Relaxed structures: Pbam Ca2SnO4(101) on F-43m ZnS(110)

1 cell of Ca2SnO4(101) on 3 of ZnS(110), with [10-1] along [1-1-2]; the film is strained by −0.5% and −3.9% in the plane and +1.9% along its normal. The learned potential PET-MAD placed the film on the substrate, for up to three pairs of terminations. DFT then relaxed up to 6 Å on each side of the interface, with the rest of the substrate held and the rest of the film rigid, and the same atoms of each slab alone.

The interface (26 Ca, 52 O, 30 S, 13 Sn and 30 Zn atoms), relaxed in r2SCAN+rVV10:
151
Lattice="3.7975 5.3705 0 -7.595 5.3705 0 0 0 50.4" pbc="T T F"
S -3.799 4.121 6.556
S -0.002 4.121 6.556
S -3.799 9.491 6.556
Zn -1.902 3.067 7.121
Zn 1.896 3.067 7.121
Zn -1.902 8.438 7.121
Zn -3.796 5.366 8.496
Zn 0.002 5.366 8.496
Zn -3.796 10.737 8.496
S -1.898 1.343 8.598
S -5.695 6.714 8.598
S -1.898 6.714 8.598
Zn -1.898 2.696 10.504
Zn 1.9 2.696 10.504
S -3.796 4.047 10.455
S 0.001 4.047 10.455
Zn -1.898 8.066 10.504
S -3.796 9.418 10.455
Zn 0 0 12.375
S -1.899 1.343 12.375
Zn -3.798 5.37 12.375
Zn 0 5.37 12.375
S -5.696 6.713 12.375
S -1.899 6.713 12.375
Zn -1.899 2.685 14.273
Zn 1.899 2.685 14.273
S -3.797 4.028 14.273
S 0 4.028 14.273
Zn -1.899 8.056 14.273
S -3.798 9.398 14.273
Zn 0 0 16.172
S -1.899 1.343 16.172
Zn -3.798 5.37 16.172
Zn 0 5.37 16.172
S -5.696 6.713 16.172
S -1.899 6.713 16.172
Zn -1.899 2.685 18.071
Zn 1.899 2.685 18.071
S -3.797 4.028 18.071
S 0 4.028 18.071
Zn -1.899 8.056 18.071
S -3.798 9.398 18.071
Zn -0.008 0.044 19.912
S -1.893 6.692 19.928
Zn 0.002 5.339 19.982
Zn -3.796 5.356 20.003
S -5.686 6.735 20.015
S 1.878 6.716 19.958
Zn -1.917 8.116 21.753
S -3.829 9.45 21.817
Zn -1.942 2.68 21.855
S -3.802 4.032 21.911
S 0.019 3.972 21.89
Zn -5.625 7.969 22.024
Zn 0.112 0.413 23.297
Zn -0.366 5.541 23.507
S -2.15 6.898 23.626
S -1.902 1.36 23.803
Zn -3.711 5.182 24.014
S -5.588 6.707 24.005
O -0.643 4.99 25.364
O -3.431 3.873 25.458
Ca 1.469 4.551 25.77
Sn -1.587 3.296 26.058
Ca -0.948 7.314 26.094
O 0.291 2.748 26.445
O 1.505 6.792 26.815
O -2.46 9.345 26.797
O -2.803 6.45 27.107
Ca 0.301 0.651 27.182
Ca -4.209 4.709 27.565
O 2.558 4.236 27.74
Sn -3.75 8.07 27.671
O -1.798 3.829 28.08
O -5.372 6.778 28.293
O -0.582 7.864 28.46
Ca 0.59 3.373 28.671
Sn -2.493 1.96 28.861
Ca -1.718 5.922 29.103
O -0.581 1.466 29.258
O 0.596 5.491 29.703
O -3.34 8.062 29.675
O -3.721 5.106 29.931
Ca 3.04 4.724 30.127
Sn -4.852 6.696 30.365
Ca -1.302 8.719 30.539
O 1.639 2.958 30.736
O -2.672 2.52 30.954
O -6.336 5.403 31.142
O -1.503 6.553 31.383
Ca -0.333 2.097 31.557
Sn 0.394 6.052 31.777
Ca -2.675 4.635 31.997
O 2.291 5.55 32.172
O -4.268 6.706 32.414
O -0.338 4.206 32.589
O -4.662 3.78 32.83
Ca 2.142 3.386 33.006
Sn -5.765 5.398 33.225
Ca -2.282 7.408 33.443
O 0.724 1.645 33.619
O 0.199 6.585 33.862
O -3.466 9.462 34.037
O -2.431 5.241 34.278
Ca 2.537 6.156 34.452
Sn -0.534 4.74 34.672
Ca -3.602 3.323 34.892
O 1.364 4.238 35.067
O -5.196 5.394 35.308
O -1.266 2.894 35.483
O -1.792 7.839 35.725
Ca 1.214 2.074 35.901
Sn -2.895 9.457 36.12
Ca -3.209 6.096 36.337
O -0.204 0.333 36.514
O -0.729 5.273 36.757
O -4.394 8.15 36.932
O -3.359 3.929 37.173
Ca 1.609 4.844 37.347
Sn -1.461 3.428 37.567
Ca -0.732 7.382 37.786
O 0.436 2.926 37.962
O -2.326 9.452 38.203
O -2.194 1.582 38.378
O -2.709 6.526 38.6
Ca 0.221 0.758 38.812
Sn -3.805 8.161 38.982
Ca -4.112 4.762 39.198
O 2.661 4.371 39.425
O -1.675 3.986 39.635
O -5.324 6.786 39.66
O -0.5 8.022 40.061
Ca 0.656 3.544 40.241
Sn -2.391 2.161 40.488
Ca -1.669 6.11 40.656
O -0.51 1.633 40.909
O -3.259 8.056 41.048
O 0.65 5.659 41.149
O -3.593 5.226 41.581
Sn -4.881 6.759 41.66
Ca 3.174 4.777 41.847
Ca -1.311 8.803 42.129
O 1.78 3.012 42.234
O -2.756 2.69 42.545
O -6.142 5.49 42.601
O -1.409 6.723 43.05
Sn 0.486 6.009 43.194
Ca -0.079 2.166 43.277
Ca -2.443 4.749 43.53
O 2.34 5.825 43.741
O -0.376 4.304 43.848

The strained slab of Pbam Ca2SnO4(101) alone (26 Ca, 52 O and 13 Sn atoms), relaxed in r2SCAN+rVV10:
91
Lattice="3.7975 5.3705 0 -7.595 5.3705 0 0 0 32" pbc="T T F"
O -0.693 5.183 6.845
O -3.402 3.661 6.927
Ca 1.376 4.741 7.147
Ca -0.988 7.324 7.409
Sn -1.552 3.476 7.479
O 0.341 2.77 7.626
O 1.698 6.796 8.122
O -2.515 9.365 8.088
O -2.855 6.477 8.43
Ca 0.252 0.688 8.547
Ca -4.234 4.702 8.829
Sn -3.784 8.095 9.011
O 2.53 4.259 9.085
O -1.721 3.829 9.514
O -5.401 6.804 9.628
O -0.556 7.847 9.755
Ca 0.609 3.377 10.012
Sn -2.472 1.951 10.182
Ca -1.728 5.942 10.427
O -0.565 1.466 10.61
O 0.607 5.498 11.03
O -3.335 8.072 11.004
O -3.728 5.113 11.245
Ca 3.047 4.728 11.474
Sn -4.854 6.698 11.693
Ca -1.285 8.722 11.859
O 1.643 2.965 12.069
O -2.677 2.521 12.279
O -6.334 5.409 12.471
O -1.502 6.559 12.712
Ca -0.332 2.103 12.886
Sn 0.396 6.058 13.106
Ca -2.673 4.641 13.326
O 2.293 5.556 13.501
O -4.267 6.712 13.743
O -0.337 4.212 13.918
O -4.661 3.786 14.159
Ca 2.143 3.392 14.335
Sn -5.763 5.404 14.554
Ca -2.28 7.414 14.772
O 0.726 1.651 14.948
O 0.2 6.591 15.191
O -3.465 9.468 15.366
O -2.43 5.247 15.607
Ca 2.538 6.162 15.781
Sn -0.532 4.746 16.001
Ca -3.601 3.329 16.221
O 1.365 4.244 16.396
O -5.194 5.4 16.637
O -1.264 2.9 16.812
O -1.791 7.845 17.053
Ca 1.216 2.08 17.23
Sn -2.893 9.463 17.449
Ca -3.208 6.102 17.666
O -0.202 0.339 17.843
O -0.727 5.279 18.086
O -4.392 8.156 18.261
O -3.357 3.935 18.502
Ca 1.61 4.85 18.676
Sn -1.46 3.434 18.896
Ca -0.731 7.388 19.115
O 0.438 2.932 19.291
O -2.324 9.458 19.532
O -2.192 1.588 19.707
O -2.707 6.532 19.929
Ca 0.223 0.764 20.141
Sn -3.803 8.167 20.311
Ca -4.11 4.768 20.527
O 2.663 4.377 20.754
O -1.674 3.992 20.964
O -5.322 6.792 20.989
O -0.498 8.028 21.39
Ca 0.657 3.55 21.57
Sn -2.389 2.167 21.817
Ca -1.668 6.116 21.985
O -0.508 1.639 22.238
O -3.257 8.062 22.377
O 0.651 5.665 22.478
O -3.591 5.232 22.91
Sn -4.88 6.765 22.988
Ca 3.175 4.784 23.176
Ca -1.309 8.809 23.458
O 1.782 3.018 23.563
O -2.754 2.696 23.874
O -6.14 5.496 23.93
O -1.408 6.729 24.378
Sn 0.487 6.015 24.523
Ca -0.077 2.172 24.606
Ca -2.442 4.755 24.859
O 2.341 5.831 25.07
O -0.375 4.31 25.177
